Relaxed structures from a DFT study of the B20 CoSi(001) / 7.8 F atoms per nm² / B20 CoSi(001) junction

They can include metastable forms and reference structures, such as a clean host or a free molecule. Learned potentials proposed many of the starting structures, and made any amorphous part.

The stack (Co80F6Si80), relaxed in r2SCAN under constraints:
166
Lattice="8.7648 0 0 0 8.7648 0 0 0 37" pbc="T T F"
Si 0.047 0.868 6.547
Si 4.429 0.868 6.547
Co 0.915 3.106 6.5
Co 5.297 3.106 6.5
Si 0.047 5.25 6.547
Si 4.429 5.25 6.547
Co 0.915 7.488 6.5
Co 5.297 7.488 6.5
Co 2.191 0.915 7.415
Co 6.574 0.915 7.415
Si 3.059 3.059 7.368
Si 7.441 3.059 7.368
Co 2.191 5.297 7.415
Co 6.574 5.297 7.415
Si 3.059 7.441 7.368
Si 7.441 7.441 7.368
Co 0 0 8.691
Co 4.382 0 8.691
Si 0.868 2.238 8.738
Si 5.25 2.238 8.738
Co 0 4.382 8.691
Co 4.382 4.382 8.691
Si 0.868 6.621 8.738
Si 5.25 6.621 8.738
Si 2.238 0.047 9.559
Si 6.621 0.047 9.559
Co 3.106 2.191 9.606
Co 7.488 2.191 9.606
Si 2.238 4.429 9.559
Si 6.621 4.429 9.559
Co 3.106 6.574 9.606
Co 7.488 6.574 9.606
Si 0.048 0.864 10.935
Si 4.43 0.865 10.936
Co 0.915 3.099 10.888
Co 5.297 3.1 10.888
Si 0.049 5.247 10.934
Si 4.43 5.245 10.936
Co 0.914 7.484 10.887
Co 5.294 7.483 10.886
Si 7.436 7.439 11.749
Co 2.192 0.913 11.797
Co 6.571 0.911 11.793
Si 3.057 3.054 11.755
Si 7.437 3.055 11.751
Co 2.19 5.296 11.793
Co 6.572 5.297 11.796
Si 3.053 7.438 11.752
Si 0.871 2.236 13.129
Si 5.253 2.234 13.142
Co 4.363 4.377 13.077
Co 8.739 4.383 13.07
Si 0.869 6.618 13.136
Si 5.243 6.617 13.128
Co 4.352 8.764 13.076
Co 8.739 8.76 13.074
Si 2.23 0.078 13.97
Si 6.614 0.069 13.953
Co 3.123 2.21 13.995
Co 7.508 2.219 13.971
Si 2.239 4.459 13.96
Si 6.62 4.457 13.97
Co 3.115 6.602 13.985
Co 7.491 6.587 13.978
Co 0.9 3.132 15.197
Co 5.305 3.126 15.224
Co 0.891 7.506 15.227
Co 5.25 7.512 15.202
Si 0.038 0.89 15.425
Si 4.423 5.25 15.423
Si 0.034 5.254 15.437
Si 4.414 0.887 15.477
Co 6.601 0.948 16.029
Co 2.214 5.382 16.041
Co 2.204 1.008 16.055
Co 6.612 5.411 16.094
Si 7.428 7.572 16.097
Si 3.062 3.191 16.194
Si 7.45 3.168 16.185
Si 3.043 7.573 16.189
F 3.461 3.143 17.839
F 7.85 3.092 17.824
F 3.464 7.515 17.826
F 1.827 0.956 18.079
F 1.832 5.32 18.074
F 6.154 5.259 18.068
Si 2.243 0.999 19.718
Si 2.238 5.386 19.714
Si 6.61 5.392 19.697
Si 6.622 0.961 19.838
Co 7.444 3.155 19.842
Co 7.456 7.581 19.849
Co 3.078 3.196 19.862
Co 3.085 7.579 19.858
Si 0.873 7.452 20.434
Si 0.869 3.07 20.483
Si 5.248 3.083 20.483
Si 5.264 7.446 20.47
Co 0.032 0.926 20.706
Co 4.401 0.936 20.685
Co 4.389 5.324 20.706
Co 8.759 5.336 20.674
Co 2.174 0.023 21.919
Si 3.058 2.27 21.945
Si 7.438 2.264 21.943
Co 2.167 4.412 21.914
Co 6.557 4.411 21.909
Si 3.053 6.655 21.941
Si 7.438 6.652 21.944
Co 6.553 0.022 21.96
Si 0.047 0.042 22.781
Si 4.418 0.048 22.776
Co 0.934 2.19 22.829
Co 5.311 2.197 22.835
Si 0.036 4.433 22.761
Si 4.422 4.429 22.774
Co 0.932 6.572 22.83
Co 5.32 6.571 22.833
Co 3.098 3.107 24.113
Co 7.484 3.108 24.109
Co 3.1 7.489 24.111
Co 7.483 7.487 24.116
Si 2.235 0.867 24.155
Si 6.618 0.872 24.162
Si 2.234 5.248 24.152
Si 6.619 5.247 24.153
Co 4.376 0.912 25.021
Co 8.761 0.911 25.022
Si 0.859 3.059 24.969
Si 5.242 3.06 24.972
Co 4.375 5.294 25.018
Co 8.759 5.294 25.018
Si 0.861 7.439 24.971
Si 5.242 7.44 24.972
Co 2.184 0.003 26.301
Co 6.567 0.003 26.301
Si 3.052 2.241 26.348
Si 7.434 2.241 26.348
Co 2.184 4.385 26.301
Co 6.567 4.385 26.301
Si 3.052 6.624 26.348
Si 7.434 6.624 26.348
Si 0.04 0.05 27.169
Si 4.423 0.05 27.169
Co 0.908 2.194 27.216
Co 5.29 2.194 27.216
Si 0.04 4.432 27.169
Si 4.423 4.432 27.169
Co 0.908 6.576 27.216
Co 5.29 6.576 27.216
Si 2.232 0.87 28.539
Si 6.614 0.87 28.539
Co 3.099 3.109 28.492
Co 7.481 3.109 28.492
Si 2.232 5.253 28.539
Si 6.614 5.253 28.539
Co 3.099 7.491 28.492
Co 7.481 7.491 28.492
Co 4.376 0.918 29.407
Co 8.758 0.918 29.407
Si 0.861 3.062 29.36
Si 5.243 3.062 29.36
Co 4.376 5.3 29.407
Co 8.758 5.3 29.407
Si 0.861 7.444 29.36
Si 5.243 7.444 29.36

The stack (Co81F6Si81), relaxed in r2SCAN under constraints:
168
Lattice="8.7648 0 0 0 8.7648 0 0 0 37" pbc="T T F"
Si 0.047 0.868 6.547
Si 4.429 0.868 6.547
Co 0.915 3.106 6.5
Co 5.297 3.106 6.5
Si 0.047 5.25 6.547
Si 4.429 5.25 6.547
Co 0.915 7.488 6.5
Co 5.297 7.488 6.5
Co 2.191 0.915 7.415
Co 6.574 0.915 7.415
Si 3.059 3.059 7.368
Si 7.441 3.059 7.368
Co 2.191 5.297 7.415
Co 6.574 5.297 7.415
Si 3.059 7.441 7.368
Si 7.441 7.441 7.368
Co 0 0 8.691
Co 4.382 0 8.691
Si 0.868 2.238 8.738
Si 5.25 2.238 8.738
Co 0 4.382 8.691
Co 4.382 4.382 8.691
Si 0.868 6.621 8.738
Si 5.25 6.621 8.738
Si 2.238 0.047 9.559
Si 6.621 0.047 9.559
Co 3.106 2.191 9.606
Co 7.488 2.191 9.606
Si 2.238 4.429 9.559
Si 6.621 4.429 9.559
Co 3.106 6.574 9.606
Co 7.488 6.574 9.606
Si 0.049 0.865 10.929
Si 4.428 0.863 10.945
Co 0.92 3.098 10.882
Co 5.292 3.1 10.893
Si 0.049 5.246 10.925
Si 4.429 5.247 10.943
Co 0.92 7.484 10.884
Co 5.291 7.485 10.89
Si 7.435 3.058 11.741
Si 7.428 7.441 11.744
Co 2.2 0.915 11.793
Co 6.563 0.916 11.797
Si 3.063 3.054 11.763
Co 2.197 5.286 11.79
Co 6.564 5.302 11.797
Si 3.062 7.438 11.759
Si 0.872 2.233 13.11
Co 4.377 4.373 13.092
Co 8.749 4.385 13.052
Si 0.862 6.605 13.096
Co 4.372 8.756 13.098
Co 8.733 8.758 13.052
Si 5.248 2.228 13.177
Si 5.26 6.629 13.179
Co 7.502 2.219 13.933
Si 6.614 4.43 13.938
Si 2.246 0.093 13.956
Si 6.597 0.077 13.966
Co 3.124 2.187 14.034
Si 2.256 4.43 13.961
Co 3.129 6.595 13.996
Co 7.473 6.631 13.982
Co 0.924 7.51 15.127
Co 0.898 3.103 15.172
Co 5.286 3.116 15.303
Si 0.029 5.227 15.336
Si 0.029 0.882 15.355
Si 4.387 5.235 15.42
Co 5.272 7.565 15.403
Si 4.37 0.944 15.6
Co 2.192 5.325 16.028
Co 6.592 5.37 15.97
Co 2.176 1.012 16.134
Co 6.6 0.981 16.068
Si 7.464 3.187 16.137
Si 2.989 7.541 16.139
Si 7.569 7.568 16.141
Si 3.083 3.155 16.312
Si 5.57 8.529 17.623
F 8.11 7.284 17.732
Co 4.636 1.846 17.843
F 7.911 3.211 17.758
F 3.057 7.365 17.815
F 1.32 0.769 17.934
F 5.959 5.268 17.878
F 1.431 5.315 17.95
Co 7.021 7.632 19.446
Si 1.846 1.022 19.519
Si 6.262 1.08 19.512
Si 6.233 5.366 19.533
Co 2.723 3.171 19.608
Co 7.116 3.198 19.634
Si 1.817 5.387 19.582
Co 2.672 7.565 19.749
Si 4.873 3.142 20.117
Si 0.52 3.068 20.311
Si 4.874 7.445 20.253
Si 0.457 7.47 20.336
Co 4.002 0.983 20.393
Co 8.395 0.948 20.514
Co 4.002 5.33 20.486
Co 8.353 5.358 20.532
Co 6.166 0.021 21.65
Co 1.801 0.068 21.72
Si 2.698 2.286 21.73
Si 7.049 2.281 21.727
Co 1.798 4.412 21.728
Co 6.16 4.401 21.702
Si 7.041 6.678 21.734
Si 2.668 6.651 21.784
Si 4.04 0.068 22.524
Si 8.423 0.064 22.573
Co 0.557 2.207 22.63
Co 4.931 2.205 22.604
Si 4.044 4.435 22.564
Si 8.422 4.442 22.58
Co 0.54 6.595 22.649
Co 4.932 6.586 22.622
Si 1.859 0.886 23.947
Si 6.228 0.882 23.929
Co 2.72 3.12 23.906
Co 7.096 3.118 23.897
Si 6.234 5.264 23.943
Co 2.726 7.515 23.908
Co 7.09 7.515 23.899
Si 1.853 5.266 23.954
Co 3.999 0.929 24.804
Co 8.371 0.929 24.807
Si 0.476 3.074 24.764
Si 4.863 3.071 24.755
Co 3.996 5.309 24.808
Co 8.371 5.309 24.813
Si 0.473 7.46 24.768
Si 4.86 7.459 24.761
Co 1.802 0.02 26.09
Co 6.184 0.02 26.09
Si 2.669 2.258 26.137
Si 7.052 2.258 26.137
Co 1.802 4.402 26.09
Co 6.184 4.402 26.09
Si 2.669 6.64 26.137
Si 7.052 6.64 26.137
Si 4.04 0.067 26.958
Si 8.423 0.067 26.958
Co 0.525 2.211 27.005
Co 4.908 2.211 27.005
Si 4.04 4.449 26.958
Si 8.423 4.449 26.958
Co 0.525 6.593 27.005
Co 4.908 6.593 27.005
Si 1.849 0.887 28.329
Si 6.231 0.887 28.329
Co 2.717 3.126 28.282
Co 7.099 3.126 28.282
Si 1.849 5.27 28.329
Si 6.231 5.27 28.329
Co 2.717 7.508 28.282
Co 7.099 7.508 28.282
Si 0.478 3.079 29.149
Si 4.861 3.079 29.149
Si 0.478 7.461 29.149
Si 4.861 7.461 29.149
Co 3.993 0.934 29.196
Co 8.375 0.934 29.196
Co 3.993 5.317 29.196
Co 8.375 5.317 29.196

The stack (Co80F6Si80), relaxed in r2SCAN under constraints:
166
Lattice="8.7648 0 0 0 8.7648 0 0 0 37" pbc="T T F"
Si 0.047 0.868 6.547
Si 4.429 0.868 6.547
Co 0.915 3.106 6.5
Co 5.297 3.106 6.5
Si 0.047 5.25 6.547
Si 4.429 5.25 6.547
Co 0.915 7.488 6.5
Co 5.297 7.488 6.5
Co 2.191 0.915 7.415
Co 6.574 0.915 7.415
Si 3.059 3.059 7.368
Si 7.441 3.059 7.368
Co 2.191 5.297 7.415
Co 6.574 5.297 7.415
Si 3.059 7.441 7.368
Si 7.441 7.441 7.368
Co 0 0 8.691
Co 4.382 0 8.691
Si 0.868 2.238 8.738
Si 5.25 2.238 8.738
Co 0 4.382 8.691
Co 4.382 4.382 8.691
Si 0.868 6.621 8.738
Si 5.25 6.621 8.738
Si 2.238 0.047 9.559
Si 6.621 0.047 9.559
Co 3.106 2.191 9.606
Co 7.488 2.191 9.606
Si 2.238 4.429 9.559
Si 6.621 4.429 9.559
Co 3.106 6.574 9.606
Co 7.488 6.574 9.606
Si 0.048 0.864 10.939
Si 4.431 0.866 10.934
Co 0.913 3.099 10.891
Co 5.298 3.1 10.888
Si 0.047 5.246 10.937
Si 4.43 5.244 10.933
Co 0.912 7.483 10.888
Co 5.296 7.482 10.883
Si 3.052 7.441 11.747
Co 2.19 0.917 11.798
Co 6.573 0.912 11.794
Si 3.056 3.054 11.753
Si 7.438 3.053 11.757
Co 2.188 5.295 11.79
Co 6.575 5.293 11.795
Si 7.439 7.439 11.75
Co 4.355 0.005 13.07
Si 0.87 2.236 13.148
Si 5.251 2.237 13.136
Co 4.361 4.377 13.072
Co 8.736 4.377 13.078
Si 0.872 6.616 13.142
Si 5.244 6.615 13.112
Co 8.742 8.761 13.081
Si 2.236 4.45 13.941
Si 2.231 0.077 13.966
Si 6.611 0.077 13.958
Co 3.117 2.221 13.995
Co 7.503 2.212 13.998
Si 6.619 4.456 13.976
Co 3.123 6.613 13.963
Co 7.495 6.571 13.971
Co 0.894 3.142 15.232
Co 5.301 3.129 15.214
Co 0.897 7.5 15.24
Co 5.251 7.504 15.18
Si 0.048 0.895 15.436
Si 4.42 0.877 15.427
Si 4.416 5.247 15.419
Si 0.02 5.26 15.5
Co 2.203 5.361 15.974
Si 7.436 7.551 16.045
Co 2.217 1.001 16.051
Co 6.609 0.958 16.07
Co 6.597 5.414 16.109
Si 3.058 3.21 16.207
Si 7.436 3.174 16.208
Si 3.05 7.563 16.176
F 3.5 3.109 17.844
F 3.444 7.45 17.813
F 7.811 3.116 17.855
F 1.845 0.938 18.08
F 6.218 0.867 18.118
F 6.15 5.3 18.106
Si 2.209 0.98 19.732
Si 6.607 5.395 19.738
Si 6.598 0.991 19.76
Co 3.044 3.219 19.838
Co 7.438 3.186 19.894
Si 2.228 5.362 19.896
Co 3.06 7.536 19.862
Co 7.452 7.552 19.959
Si 0.859 7.473 20.446
Si 0.855 3.058 20.495
Si 5.234 3.058 20.515
Si 5.242 7.445 20.52
Co 4.355 0.939 20.73
Co 8.754 0.931 20.719
Co 0.002 5.323 20.691
Co 4.402 5.308 20.757
Co 2.153 0.01 21.942
Co 6.526 0.038 21.968
Si 3.034 2.262 21.968
Si 7.419 2.264 21.976
Co 2.16 4.384 21.97
Co 6.546 4.41 21.953
Si 3.048 6.65 21.978
Si 7.425 6.64 21.994
Si 0.021 0.037 22.796
Si 4.4 0.045 22.808
Si 0.019 4.425 22.795
Si 4.416 4.419 22.823
Co 0.916 2.182 22.86
Co 5.293 2.19 22.868
Co 0.918 6.567 22.861
Co 5.303 6.569 22.87
Co 3.081 3.098 24.147
Co 7.467 3.104 24.144
Co 3.083 7.483 24.144
Co 7.466 7.484 24.149
Si 2.217 0.859 24.184
Si 6.601 0.864 24.189
Si 2.219 5.245 24.19
Si 6.603 5.243 24.19
Co 8.742 0.905 25.05
Si 0.843 3.051 25.002
Si 5.226 3.051 25.007
Si 0.844 7.435 25.002
Si 5.225 7.436 25.006
Co 4.357 0.906 25.053
Co 4.36 5.289 25.056
Co 8.744 5.289 25.052
Co 2.168 4.379 26.334
Co 6.55 4.379 26.334
Co 2.168 8.762 26.334
Co 6.55 8.762 26.334
Si 3.035 2.235 26.381
Si 7.418 2.235 26.381
Si 3.035 6.618 26.381
Si 7.418 6.618 26.381
Si 0.024 0.044 27.202
Si 4.406 0.044 27.202
Co 0.891 2.188 27.249
Co 5.274 2.188 27.249
Si 0.024 4.426 27.202
Si 4.406 4.426 27.202
Co 0.891 6.571 27.249
Co 5.274 6.571 27.249
Co 3.082 3.103 28.525
Co 7.465 3.103 28.525
Co 3.082 7.485 28.525
Co 7.465 7.485 28.525
Si 2.215 0.865 28.572
Si 6.597 0.865 28.572
Si 2.215 5.247 28.572
Si 6.597 5.247 28.572
Co 4.359 0.912 29.44
Co 8.741 0.912 29.44
Si 0.844 3.056 29.393
Si 5.226 3.056 29.393
Co 4.359 5.294 29.44
Co 8.741 5.294 29.44
Si 0.844 7.438 29.393
Si 5.226 7.438 29.393

The stack (Co80F6Si80), relaxed in r2SCAN under constraints:
166
Lattice="8.7648 0 0 0 8.7648 0 0 0 37" pbc="T T F"
Si 0.047 0.868 6.547
Si 4.429 0.868 6.547
Co 0.915 3.106 6.5
Co 5.297 3.106 6.5
Si 0.047 5.25 6.547
Si 4.429 5.25 6.547
Co 0.915 7.488 6.5
Co 5.297 7.488 6.5
Co 2.191 0.915 7.415
Co 6.574 0.915 7.415
Si 3.059 3.059 7.368
Si 7.441 3.059 7.368
Co 2.191 5.297 7.415
Co 6.574 5.297 7.415
Si 3.059 7.441 7.368
Si 7.441 7.441 7.368
Co 0 0 8.691
Co 4.382 0 8.691
Si 0.868 2.238 8.738
Si 5.25 2.238 8.738
Co 0 4.382 8.691
Co 4.382 4.382 8.691
Si 0.868 6.621 8.738
Si 5.25 6.621 8.738
Si 2.238 0.047 9.559
Si 6.621 0.047 9.559
Co 3.106 2.191 9.606
Co 7.488 2.191 9.606
Si 2.238 4.429 9.559
Si 6.621 4.429 9.559
Co 3.106 6.574 9.606
Co 7.488 6.574 9.606
Si 0.046 0.865 10.933
Si 4.432 0.865 10.936
Co 0.912 3.101 10.888
Co 5.298 3.1 10.887
Si 0.047 5.246 10.934
Si 4.432 5.245 10.937
Co 0.911 7.481 10.886
Co 5.297 7.481 10.886
Si 3.054 7.438 11.75
Co 2.191 0.913 11.787
Co 6.57 0.914 11.801
Si 3.059 3.058 11.752
Si 7.432 3.054 11.757
Co 2.19 5.297 11.79
Co 6.577 5.298 11.798
Si 7.436 7.437 11.753
Co 8.738 0 13.069
Si 0.865 2.239 13.125
Si 5.258 2.244 13.146
Co 4.365 4.384 13.076
Co 8.722 4.38 13.074
Si 0.863 6.612 13.128
Si 5.246 6.608 13.133
Co 4.365 8.758 13.075
Si 2.231 0.073 13.942
Si 2.24 4.463 13.948
Si 6.619 0.06 13.96
Co 3.122 2.223 13.978
Co 7.496 2.229 14.008
Si 6.609 4.475 13.996
Co 3.123 6.594 13.982
Co 7.492 6.563 13.991
Co 0.896 3.148 15.184
Co 5.309 3.154 15.235
Co 0.893 7.504 15.205
Co 5.272 7.482 15.209
Si 0.037 0.877 15.39
Si 4.414 0.866 15.397
Si 0.014 5.266 15.481
Si 4.465 5.276 15.521
Co 2.203 1.012 16.01
Co 6.594 0.954 16.043
Co 2.215 5.391 16.011
Si 7.451 7.55 16.117
Si 3.053 3.204 16.151
Si 7.447 3.202 16.221
Si 3.043 7.578 16.154
Co 6.662 5.43 16.35
F 7.982 2.811 17.784
F 3.424 3.116 17.793
F 3.427 7.545 17.792
F 6.051 0.925 18.006
F 1.731 0.956 17.986
F 1.77 5.324 17.985
Si 7.012 5.437 18.786
Si 2.113 1.007 19.63
Si 6.46 0.99 19.639
Si 2.123 5.395 19.631
Co 7.345 3.257 19.652
Co 7.345 7.521 19.686
Co 2.959 3.194 19.781
Co 2.973 7.6 19.774
Si 5.171 7.391 20.336
Si 0.748 7.47 20.309
Si 0.745 3.062 20.373
Si 5.153 3.105 20.357
Co 8.676 5.331 20.518
Co 8.609 0.947 20.573
Co 4.278 0.951 20.611
Co 4.215 5.326 20.611
Si 7.269 6.601 21.749
Co 2.035 0.026 21.805
Co 6.415 0.015 21.805
Si 2.927 2.266 21.847
Si 7.303 2.282 21.813
Co 2.019 4.398 21.818
Co 6.432 4.387 21.817
Si 2.919 6.654 21.838
Si 8.661 0.028 22.637
Si 8.654 4.436 22.629
Si 4.291 0.033 22.657
Co 0.788 2.178 22.717
Co 5.196 2.186 22.726
Si 4.297 4.422 22.658
Co 0.793 6.566 22.7
Co 5.188 6.562 22.703
Si 6.485 0.848 24.029
Si 2.097 0.86 24.035
Co 2.965 3.105 23.997
Co 7.348 3.101 23.987
Si 2.093 5.244 24.033
Si 6.482 5.24 24.027
Co 2.961 7.483 23.995
Co 7.345 7.471 23.967
Si 0.72 3.053 24.847
Si 0.717 7.434 24.842
Si 5.11 7.431 24.846
Co 4.239 0.903 24.897
Co 8.618 0.902 24.896
Si 5.106 3.052 24.855
Co 4.238 5.289 24.901
Co 8.619 5.289 24.896
Si 2.914 2.234 26.225
Si 7.296 2.234 26.225
Co 2.046 4.378 26.178
Co 6.429 4.378 26.178
Si 2.914 6.616 26.225
Si 7.296 6.616 26.225
Co 2.046 8.76 26.178
Co 6.429 8.76 26.178
Si 4.285 0.043 27.045
Si 8.667 0.043 27.045
Si 4.285 4.425 27.045
Si 8.667 4.425 27.045
Co 0.77 2.187 27.093
Co 5.152 2.187 27.093
Co 0.77 6.569 27.093
Co 5.152 6.569 27.093
Si 2.093 0.863 28.416
Si 6.476 0.863 28.416
Co 2.961 3.101 28.369
Co 7.343 3.101 28.369
Si 2.093 5.246 28.416
Si 6.476 5.246 28.416
Co 2.961 7.484 28.369
Co 7.343 7.484 28.369
Si 0.723 3.054 29.237
Si 5.105 3.054 29.237
Si 0.723 7.437 29.237
Si 5.105 7.437 29.237
Co 4.238 0.91 29.284
Co 8.62 0.91 29.284
Co 4.238 5.293 29.284
Co 8.62 5.293 29.284

The stack (Co82F6Si82), relaxed in r2SCAN under constraints:
170
Lattice="8.7648 0 0 0 8.7648 0 0 0 37" pbc="T T F"
Si 0.047 0.868 6.547
Si 4.429 0.868 6.547
Co 0.915 3.106 6.5
Co 5.297 3.106 6.5
Si 0.047 5.25 6.547
Si 4.429 5.25 6.547
Co 0.915 7.488 6.5
Co 5.297 7.488 6.5
Co 2.191 0.915 7.415
Co 6.574 0.915 7.415
Si 3.059 3.059 7.368
Si 7.441 3.059 7.368
Co 2.191 5.297 7.415
Co 6.574 5.297 7.415
Si 3.059 7.441 7.368
Si 7.441 7.441 7.368
Co 0 0 8.691
Co 4.382 0 8.691
Si 0.868 2.238 8.738
Si 5.25 2.238 8.738
Co 0 4.382 8.691
Co 4.382 4.382 8.691
Si 0.868 6.621 8.738
Si 5.25 6.621 8.738
Si 2.238 0.047 9.559
Si 6.621 0.047 9.559
Co 3.106 2.191 9.606
Co 7.488 2.191 9.606
Si 2.238 4.429 9.559
Si 6.621 4.429 9.559
Co 3.106 6.574 9.606
Co 7.488 6.574 9.606
Si 0.046 0.861 10.937
Si 4.429 0.863 10.93
Co 0.911 3.102 10.884
Co 5.295 3.103 10.885
Si 0.049 5.249 10.94
Si 4.431 5.25 10.933
Co 0.914 7.482 10.889
Co 5.297 7.482 10.889
Si 3.048 3.056 11.745
Si 7.438 3.062 11.75
Co 2.185 0.906 11.792
Co 6.573 0.913 11.783
Co 2.189 5.297 11.8
Co 6.574 5.299 11.795
Si 3.052 7.433 11.754
Si 7.443 7.439 11.756
Si 0.862 2.234 13.128
Si 5.248 2.234 13.115
Co 4.354 4.379 13.066
Co 8.746 4.384 13.081
Si 5.249 6.619 13.137
Co 4.352 8.762 13.063
Co 8.761 8.757 13.082
Si 0.875 6.613 13.162
Si 6.622 0.076 13.934
Co 3.096 2.183 13.947
Si 2.24 0.047 13.972
Co 7.497 2.23 13.98
Si 2.233 4.441 13.974
Si 6.623 4.465 13.961
Co 3.107 6.569 13.994
Co 7.508 6.597 13.991
Co 0.891 3.125 15.219
Co 5.265 3.122 15.198
Co 5.281 7.541 15.209
Co 0.937 7.499 15.288
Si 0.06 0.887 15.416
Si 4.413 0.894 15.408
Si 4.401 5.229 15.387
Si 0.048 5.264 15.482
Co 6.595 1.029 15.993
Co 6.579 5.432 16.044
Si 3.049 3.091 16.102
Co 2.291 0.964 16.218
Si 7.408 3.207 16.205
Si 3.071 7.551 16.195
Si 7.46 7.612 16.157
Co 2.266 5.278 16.252
Co 4.425 6.326 17.482
F 7.696 3.321 17.848
F 7.807 7.612 17.798
F 6.248 0.753 17.943
F 6.18 5.536 17.933
F 0.354 1.317 18.073
Si 2.834 0.363 18.31
Si 2.912 4.903 18.359
Co 1.985 6.919 18.354
F 4.791 2.412 18.476
Si 5.31 1.028 19.327
Si 0.373 1.269 19.714
Si 0.437 5.613 19.715
Co 4.058 7.887 19.681
Co 3.897 3.574 19.815
Si 4.902 5.69 19.751
Co 8.381 7.754 19.767
Co 8.324 3.465 19.864
Si 1.749 3.5 20.439
Si 1.788 7.924 20.423
Co 2.664 1.265 20.527
Si 6.188 3.584 20.604
Si 6.238 7.875 20.57
Co 7.075 1.284 20.736
Co 2.645 5.675 20.651
Co 7.042 5.69 20.738
Co 4.86 2.204 21.849
Co 0.495 2.202 21.902
Co 0.501 6.6 21.902
Co 4.861 6.606 21.932
Si 8.401 8.712 21.935
Si 4.016 8.757 21.87
Si 3.988 4.374 21.955
Si 8.393 4.354 21.956
Si 2.65 2.18 22.703
Co 1.762 0.046 22.791
Co 6.119 0.049 22.828
Si 6.998 2.191 22.791
Co 1.751 4.415 22.813
Si 2.627 6.579 22.756
Si 7.006 6.569 22.8
Co 6.12 4.418 22.853
Si 0.444 1.362 24.134
Si 4.809 1.37 24.131
Co 3.947 3.5 24.095
Co 8.339 3.509 24.112
Si 0.442 5.743 24.143
Co 3.952 7.9 24.083
Co 8.344 7.891 24.104
Si 4.811 5.753 24.151
Si 1.812 7.944 24.948
Co 2.677 1.319 24.997
Co 7.062 1.319 25.006
Si 1.813 3.552 24.953
Si 6.194 3.554 24.972
Co 2.673 5.705 25.004
Co 7.059 5.705 25.012
Si 6.192 7.942 24.962
Co 0.487 2.229 26.286
Co 4.869 2.229 26.286
Si 4.002 4.373 26.333
Si 8.384 4.373 26.333
Co 0.487 6.612 26.286
Co 4.869 6.612 26.286
Si 4.002 8.756 26.333
Si 8.384 8.756 26.333
Co 1.763 0.038 27.201
Co 6.146 0.038 27.201
Si 2.631 2.182 27.154
Si 7.013 2.182 27.154
Co 1.763 4.42 27.201
Co 6.146 4.42 27.201
Si 2.631 6.565 27.154
Si 7.013 6.565 27.154
Si 0.44 1.362 28.524
Si 4.822 1.362 28.524
Co 3.955 3.506 28.477
Co 8.337 3.506 28.477
Si 0.44 5.744 28.524
Si 4.822 5.744 28.524
Co 3.955 7.888 28.477
Co 8.337 7.888 28.477
Si 1.81 3.553 29.345
Si 6.193 3.553 29.345
Si 1.81 7.935 29.345
Si 6.193 7.935 29.345
Co 2.678 1.315 29.392
Co 7.06 1.315 29.392
Co 2.678 5.697 29.392
Co 7.06 5.697 29.392
